Relaxed surfaces of KMnO4 (Pnma)

Miller indices refer to the conventional cell with roughly a = 9.1 Å, b = 5.7 Å, c = 7.4 Å. A slab's termination, or an adsorbate's site, needn't be the most stable one. Unless it was free, the lattice is the bulk crystal's, which may come from another functional.

A (210) slab (12 K, 12 Mn and 48 O atoms), relaxed in r2SCAN+U:
72
Lattice="7.3609 0 0 0 14.4599 0 0 0 25.7359" pbc="T T F"
O 5.013 3.678 7.529
O 6.028 10.908 7.529
O 6.203 5.895 8.216
O 4.838 13.125 8.216
Mn 5.189 4.749 8.679
Mn 5.852 11.979 8.679
O 1.101 2.751 8.765
O 2.579 9.981 8.765
K 6.036 1.231 8.951
O 3.323 1.397 8.966
O 3.785 5.418 9.047
K 5.006 8.461 8.951
O 0.358 8.627 8.966
O 7.257 12.648 9.047
Mn 2.07 1.962 9.757
K 1.118 5.39 9.835
Mn 1.61 9.192 9.757
K 2.562 12.62 9.835
O 5.799 4.004 9.964
O 5.242 11.233 9.964
O 1.26 0.736 10.396
O 2.421 7.966 10.396
O 2.551 2.95 10.918
O 1.129 10.18 10.918
O 6.478 6.782 11.131
O 4.563 14.012 11.131
O 5.99 1.625 11.752
O 5.051 8.855 11.752
Mn 5.088 0.441 12.339
Mn 5.954 7.671 12.339
O 2.294 5.735 12.414
O 1.386 12.965 12.414
K 4.732 4.029 12.52
K 6.309 11.259 12.52
O 0.181 4.219 12.592
O 3.499 11.449 12.592
O 3.862 1.059 13.144
O 7.18 8.289 13.144
K 1.052 1.248 13.216
K 2.629 8.478 13.216
O 5.067 6.773 13.322
O 5.975 14.003 13.322
Mn 1.407 4.837 13.397
Mn 2.273 12.067 13.397
O 2.31 3.653 13.983
O 1.371 10.883 13.983
O 0.882 5.725 14.605
O 2.798 12.955 14.605
O 6.232 2.327 14.818
O 4.809 9.557 14.818
O 4.94 4.542 15.339
O 6.101 11.772 15.339
O 2.119 1.274 15.772
O 1.562 8.504 15.772
K 6.243 7.118 15.901
K 4.799 14.348 15.901
Mn 5.751 3.316 15.979
Mn 5.291 10.546 15.979
O 3.576 7.089 16.689
O 0.104 14.319 16.689
O 7.003 3.881 16.77
K 2.355 4.047 16.785
O 4.038 11.111 16.77
K 1.325 11.277 16.785
O 4.782 2.526 16.971
O 6.259 9.756 16.971
Mn 1.509 0.528 17.057
Mn 2.172 7.758 17.057
O 1.158 6.612 17.52
O 2.523 13.842 17.52
O 1.333 1.599 18.207
O 2.348 8.829 18.207

A (001) slab (8 K, 8 Mn and 32 O atoms), relaxed in r2SCAN+U:
48
Lattice="5.6468 0 0 0 9.0301 0 0 0 29.6891" pbc="T T F"
O 4.235 6.354 7.818
O 4.235 3.759 8.089
O 2.924 0.709 8.813
O 5.546 0.709 8.813
K 1.412 7.409 8.838
Mn 4.235 5.142 8.852
Mn 4.235 0.605 9.717
O 2.925 5.241 9.775
O 5.545 5.241 9.775
K 1.412 2.875 10.026
O 4.235 8.231 10.474
O 4.235 1.8 10.776
O 1.412 7.259 11.544
O 1.412 0.824 11.889
K 4.235 6.155 12.303
O 0.11 3.798 12.526
O 2.713 3.798 12.526
Mn 1.412 8.438 12.617
Mn 1.412 3.948 13.444
O 0.11 8.308 13.533
O 2.713 8.308 13.533
K 4.235 1.647 13.628
O 1.412 5.378 14.139
O 1.412 2.797 14.544
O 4.235 6.233 15.145
O 4.235 3.653 15.55
K 1.412 7.383 16.061
O 2.933 0.722 16.156
O 5.537 0.722 16.156
Mn 4.235 5.083 16.245
Mn 4.235 0.592 17.072
O 2.934 5.232 17.163
O 5.536 5.232 17.163
K 1.412 2.875 17.386
O 4.235 8.206 17.8
O 4.235 1.771 18.145
O 1.412 7.23 18.913
O 1.412 0.799 19.215
K 4.235 6.155 19.663
O 0.101 3.789 19.914
O 2.722 3.789 19.914
Mn 1.412 8.425 19.972
Mn 1.412 3.888 20.837
K 4.235 1.621 20.851
O 0.101 8.321 20.876
O 2.723 8.321 20.876
O 1.412 5.271 21.6
O 1.412 2.676 21.871

A (110) slab (12 K, 12 Mn and 48 O atoms), relaxed in r2SCAN+U with the first 36 atoms held:
72
Lattice="7.3609 0 0 0 10.6503 0 0 0 31.3559" pbc="T T F"
O 0.296 0.138 12.38
K 4.839 0.195 12.416
O 5.033 3.01 12.383
O 6.009 8.219 12.568
O 4.423 6.17 12.822
Mn 1.415 1.099 12.981
Mn 5.095 7.392 13.587
O 0.743 2.321 13.746
O 2.328 0.271 14
O 1.352 5.481 14.185
K 1.158 8.296 14.152
O 3.977 8.353 14.188
O 3.384 3.966 14.774
K 6.203 4.023 14.81
O 6.009 6.838 14.777
O 5.033 1.397 14.962
O 6.618 9.998 15.216
Mn 2.265 4.927 15.375
Mn 5.946 0.57 15.981
O 2.938 6.149 16.14
O 1.352 4.1 16.394
K 2.522 1.474 16.546
O 7.065 1.531 16.582
O 2.328 9.309 16.579
O 5.033 0.016 17.171
O 0.296 7.794 17.168
K 4.839 7.851 17.204
O 6.009 5.225 17.356
O 4.423 3.176 17.61
Mn 1.415 8.755 17.769
Mn 5.095 4.398 18.375
O 0.743 9.977 18.533
O 2.328 7.928 18.788
K 1.158 5.302 18.94
O 1.352 2.487 18.973
O 3.977 5.359 18.975
O 6.11 0.26 7.813
O 4.85 8.646 8.05
Mn 5.122 10.059 8.718
O 3.75 0.191 8.945
O 1.17 8.198 9.383
K 1.01 0.293 9.519
O 4.968 4.311 10.134
O 3.272 6.824 10.106
K 6.011 7.003 10.074
O 5.848 9.799 10.138
O 6.534 2.237 10.398
Mn 2.107 7.783 10.607
Mn 5.91 3.5 11.131
O 2.709 9.092 11.29
O 7.081 4.462 11.634
O 1.22 6.985 11.674
O 2.319 1.65 11.778
K 2.552 4.453 11.847
K 6.232 1.044 19.509
O 5.999 3.847 19.578
O 3.401 1.034 19.722
O 4.901 9.162 19.682
O 6.39 7.055 20.066
Mn 2.229 1.997 20.225
Mn 5.787 8.364 20.749
O 2.853 3.26 20.958
O 1.287 1.186 21.222
O 2.168 6.348 21.218
O 6.953 9.323 21.249
K 2.33 9.144 21.282
K 4.69 5.203 21.837
O 4.851 7.949 21.973
O 0.07 5.306 22.411
Mn 1.442 6.088 22.638
O 1.17 7.501 23.306
O 2.429 5.236 23.543

A (211) slab (16 K, 16 Mn and 64 O atoms), relaxed in r2SCAN+U with the first 40 atoms held:
96
Lattice="9.2773 0 0 -2.4033 12.7215 0 0 0 28.8357" pbc="T T F"
K 0.06 6.286 12.096
Mn 1.982 9.392 12.242
O 0.107 1.382 12.294
O -1.914 11.072 12.399
Mn 8.497 2.666 12.609
O -1.449 8.526 12.689
K 4.579 12.062 12.685
O 6.98 2.216 12.835
O 4.701 4.292 12.821
Mn 3.184 3.842 13.046
K 4.698 7.167 12.97
O 1.449 10.703 12.967
O 1.914 8.158 13.257
O 2.296 5.126 13.361
Mn 7.295 9.838 13.414
K 2.344 0.222 13.56
O -0.247 3.402 13.915
O 5.778 9.616 13.866
O 6.935 5.911 14.141
O 3.115 2.837 14.288
O 5.128 0.516 14.548
O -1.094 10.163 14.695
O 6.087 12.672 14.921
O 0.062 6.458 14.97
K 5.9 3.13 15.276
Mn 7.822 6.236 15.422
O 3.544 10.948 15.475
O 3.927 7.916 15.579
Mn 2.657 12.232 15.789
O 4.392 5.371 15.869
K 1.142 8.906 15.865
O 1.264 1.137 16.001
O 1.139 11.781 16.015
O 7.289 7.547 16.147
Mn 9.024 0.686 16.227
K 1.261 4.012 16.151
O 7.754 5.002 16.437
O 8.136 1.97 16.541
Mn 3.858 6.682 16.594
K 5.781 9.788 16.74
O 4.659 12.191 7.702
O 2.642 6.884 8.268
O 6.448 6.102 8.459
O -2.177 12.54 8.541
Mn 5.553 12.554 8.95
O 3.794 1.46 9.112
K 3.494 9.392 9.079
O 3.734 4.707 9.203
O 1.854 11.613 9.289
O 7.586 1.286 9.509
Mn 2.676 5.861 9.487
K 1.116 2.357 9.624
O 1.236 5.196 9.695
Mn 6.777 6.971 9.733
O -0.974 7.436 9.697
O 5.858 8.291 9.768
K -1.233 10.241 9.922
Mn 3.855 0.206 10.091
O 5.317 11.439 10.084
K 5.759 3.334 10.371
O 0.002 12.715 10.743
O 3.085 6.664 10.81
O 1.108 9.089 10.944
O 6.526 6.088 11.05
O 4.92 0.503 11.241
O 8.558 3.665 11.361
O 2.657 3.095 11.745
O 3.506 9.619 11.808
O 2.334 6.455 17.028
O 5.586 0.258 17.091
O 6.56 12.409 17.474
O 3.324 2.849 17.594
O -0.686 9.986 17.786
O 4.732 6.984 17.891
O 2.755 9.41 18.026
O 5.839 3.359 18.093
K 2.485 0.019 18.465
Mn 4.389 3.146 18.745
O 0.523 4.635 18.752
K 7.073 5.832 18.914
O -0.018 7.783 19.068
O 6.814 8.637 19.139
Mn -0.936 9.103 19.103
O 4.605 10.877 19.141
K 7.128 0.995 19.212
O 0.658 2.067 19.326
Mn 3.164 10.213 19.349
O 3.986 4.461 19.547
O 2.106 11.367 19.633
O 4.45 1.892 19.724
K 2.346 6.682 19.756
Mn 0.287 3.52 19.885
O 8.017 3.534 20.295
O -0.608 9.971 20.376
O 3.199 9.19 20.567
O 1.182 3.883 21.134
